Relaxed structures from a DFT study of the C54 TiSi2(001) / 7 atomic planes of N-terminated rock-salt TiN(111) / hcp Ru(0001) junction

They can include metastable forms and reference structures, such as a clean host or a free molecule. Learned potentials proposed many of the starting structures, and made any amorphous part.

One of the parted halves (N28Ru45Ti21), relaxed in r2SCAN with the first 18 atoms held:
94
Lattice="8.1053 0 0 -4.0527 7.0407 0 0 0 41" pbc="T T F"
Ru 1.258 0.481 31.894
Ru 3.959 0.481 31.894
Ru 6.661 0.481 31.894
Ru -0.093 2.828 31.894
Ru 2.609 2.828 31.894
Ru 5.31 2.828 31.894
Ru -1.444 5.175 31.894
Ru 1.258 5.175 31.894
Ru 3.959 5.175 31.894
Ru -0.093 1.264 34.024
Ru 2.608 1.264 34.024
Ru 5.31 1.264 34.024
Ru -1.444 3.611 34.024
Ru 1.258 3.611 34.024
Ru 3.959 3.611 34.024
Ru -2.795 5.958 34.024
Ru -0.093 5.958 34.024
Ru 2.608 5.958 34.024
N 0.273 0.82 16.919
N 5.482 1.833 16.919
N 2.586 2.835 16.917
N -0.312 3.844 16.931
N 4.907 4.848 16.931
N 2.004 5.852 16.919
N -0.888 6.853 16.931
Ti 6.636 0.486 17.616
Ti 3.743 1.489 17.612
Ti 0.842 2.499 17.612
Ti 6.059 3.504 17.646
Ti 3.166 4.513 17.612
Ti 0.267 5.516 17.646
Ti -2.627 6.521 17.646
N 4.911 0.151 19.169
N 1.999 1.164 19.172
N -0.888 2.165 19.169
N 4.332 3.16 19.173
N 1.442 4.188 19.174
N -1.461 5.185 19.18
N 3.751 6.195 19.169
Ti 0.261 0.893 20.24
Ti 5.434 1.787 20.24
Ti 2.589 2.837 20.196
Ti 2.074 5.832 20.241
Ti -0.346 3.847 20.324
Ti 4.928 4.883 20.323
Ti -0.865 6.823 20.323
N 6.645 0.49 21.442
N 3.745 1.514 21.462
N 0.874 2.497 21.462
N -2.029 3.524 21.509
N 3.159 4.5 21.462
N 0.259 5.52 21.509
N -2.609 6.51 21.509
Ti 2.01 1.15 22.707
Ti 4.347 3.17 22.706
Ti 1.435 4.191 22.706
Ti 4.931 0.116 22.803
Ti -0.919 2.171 22.805
Ti 3.78 6.225 22.803
Ti -1.454 5.184 22.977
N 0.27 0.876 23.647
N 5.448 1.797 23.648
N 2.064 5.836 23.648
N -0.238 3.814 23.811
N 4.855 4.808 23.81
N -0.886 6.927 23.811
N 2.597 2.835 24.035
Ru 2.631 1.23 25.455
Ru 1.201 3.607 25.456
Ru 3.973 3.661 25.455
Ru -0.088 1.201 25.584
Ru 5.355 1.311 25.582
Ru -1.399 3.615 25.566
Ru -2.828 5.914 25.565
Ru -0.128 6.007 25.565
Ru 2.538 5.987 25.582
Ru 1.281 0.499 27.619
Ru 3.957 0.492 27.62
Ru -0.093 2.825 27.621
Ru 2.604 2.831 27.629
Ru 5.279 2.846 27.62
Ru 1.253 5.146 27.619
Ru -1.448 5.178 27.63
Ru 3.947 5.176 27.621
Ru 6.657 0.483 27.659
Ru -0.096 1.262 29.777
Ru 2.612 1.27 29.767
Ru 5.311 1.266 29.777
Ru -1.446 3.611 29.759
Ru 1.256 3.604 29.767
Ru 3.95 3.615 29.767
Ru -2.8 5.959 29.759
Ru -0.095 5.96 29.759
Ru 2.603 5.96 29.777

One of the parted halves (N28Si30Ti36), relaxed in r2SCAN with the first 18 atoms held:
94
Lattice="8.1053 0 0 -4.0527 7.0407 0 0 0 41" pbc="T T F"
Ti 2.026 1.173 6.5
Si 4.763 1.173 6.5
Si 7.395 1.173 6.5
Ti -2.026 3.52 6.5
Si 0.711 3.52 6.5
Si 3.342 3.52 6.5
Si -3.342 5.867 6.5
Si -0.711 5.867 6.5
Ti 2.026 5.867 6.5
Ti 0 0 8.64
Si 2.737 0 8.64
Si 5.368 0 8.64
Si -1.316 2.347 8.64
Si 1.316 2.347 8.64
Ti 4.053 2.347 8.64
Ti 0 4.694 8.64
Si 2.737 4.694 8.64
Si 5.368 4.694 8.64
Si 0.717 1.176 10.837
Si 3.33 1.17 10.8
Ti 6.079 1.187 10.785
Si -0.708 3.516 10.83
Ti 2.034 3.504 10.781
Si 4.77 3.521 10.797
Ti -2.029 5.871 10.794
Si 0.699 5.869 10.783
Si 3.358 5.869 10.78
Si 1.297 4.694 12.841
Si 2.768 7.034 12.842
Si 5.368 2.386 12.938
Si -1.31 4.702 12.947
Ti 4.024 4.675 12.948
Si 1.339 0.016 12.983
Ti 4.092 0.023 12.959
Si 2.735 2.299 12.959
Ti -0.001 2.349 13.055
Ti 2.039 5.866 15.017
Si -0.459 0.861 15.119
Si 4.869 1.343 15.072
Si 3.217 3.403 15.071
Si 0.498 3.801 15.138
Si 4.756 5.725 15.096
Si -0.689 5.949 15.071
Ti -2.04 3.545 15.217
Ti 2.086 1.129 15.395
N 5.475 1.871 16.705
N 2.659 2.815 16.734
N 5.004 4.873 16.699
N -0.895 6.797 16.713
N 0.338 0.925 16.771
N -0.297 3.736 16.763
N 2.043 5.824 16.934
Ti 6.692 0.494 17.839
Ti 3.805 1.468 17.866
Ti 0.898 2.515 17.872
Ti 3.198 4.5 17.857
Ti 0.307 5.548 17.874
Ti -2.604 6.506 17.903
Ti -2.006 3.493 17.955
N 4.949 0.153 19.103
N 2.055 1.157 19.09
N -0.842 2.146 19.118
N 4.358 3.162 19.115
N 1.459 4.172 19.112
N -1.426 5.177 19.12
N 3.788 6.172 19.105
Ti 0.295 0.837 20.325
Ti 5.498 1.795 20.325
Ti 2.659 2.816 20.323
Ti 2.061 5.843 20.32
Ti -0.866 6.824 20.321
Ti -0.269 3.834 20.363
Ti 4.943 4.845 20.351
N 6.686 0.48 21.431
N 3.785 1.489 21.429
N 0.892 2.493 21.432
N -1.999 3.502 21.426
N 3.203 4.504 21.431
N 0.315 5.513 21.434
N -2.583 6.516 21.428
Ti 4.952 0.148 22.97
Ti 2.057 1.16 22.971
Ti -0.836 2.162 22.977
Ti 4.373 3.169 22.979
Ti 1.481 4.175 22.973
Ti -1.414 5.182 22.984
Ti 3.792 6.19 22.975
N 0.319 0.821 23.681
N 5.529 1.825 23.675
N 2.634 2.832 23.68
N -0.259 3.838 23.681
N 4.948 4.844 23.679
N 2.055 5.851 23.681
N -0.839 6.858 23.678

One of the parted halves (Ru45), relaxed in r2SCAN with the first 18 atoms held:
45
Lattice="8.1053 0 0 -4.0527 7.0407 0 0 0 41" pbc="T T F"
Ru 1.258 0.481 31.894
Ru 3.959 0.481 31.894
Ru 6.661 0.481 31.894
Ru -0.093 2.828 31.894
Ru 2.609 2.828 31.894
Ru 5.31 2.828 31.894
Ru -1.444 5.175 31.894
Ru 1.258 5.175 31.894
Ru 3.959 5.175 31.894
Ru -0.093 1.264 34.024
Ru 2.608 1.264 34.024
Ru 5.31 1.264 34.024
Ru -1.444 3.611 34.024
Ru 1.258 3.611 34.024
Ru 3.959 3.611 34.024
Ru -2.795 5.958 34.024
Ru -0.093 5.958 34.024
Ru 2.608 5.958 34.024
Ru -0.095 1.265 25.566
Ru 2.608 1.265 25.566
Ru 5.31 1.265 25.566
Ru -1.445 3.612 25.566
Ru 1.257 3.612 25.566
Ru 3.958 3.612 25.566
Ru -2.796 5.959 25.566
Ru -0.095 5.959 25.566
Ru 2.607 5.959 25.566
Ru 1.257 0.482 27.617
Ru 3.959 0.481 27.617
Ru 6.661 0.481 27.617
Ru -0.093 2.828 27.617
Ru 2.608 2.828 27.617
Ru 5.31 2.828 27.617
Ru -1.444 5.175 27.617
Ru 1.257 5.175 27.617
Ru 3.959 5.175 27.617
Ru -0.096 1.263 29.764
Ru 2.606 1.263 29.764
Ru 5.308 1.263 29.764
Ru -1.447 3.61 29.764
Ru 1.255 3.61 29.764
Ru 3.957 3.61 29.764
Ru -2.798 5.957 29.764
Ru -0.096 5.957 29.764
Ru 2.606 5.957 29.764
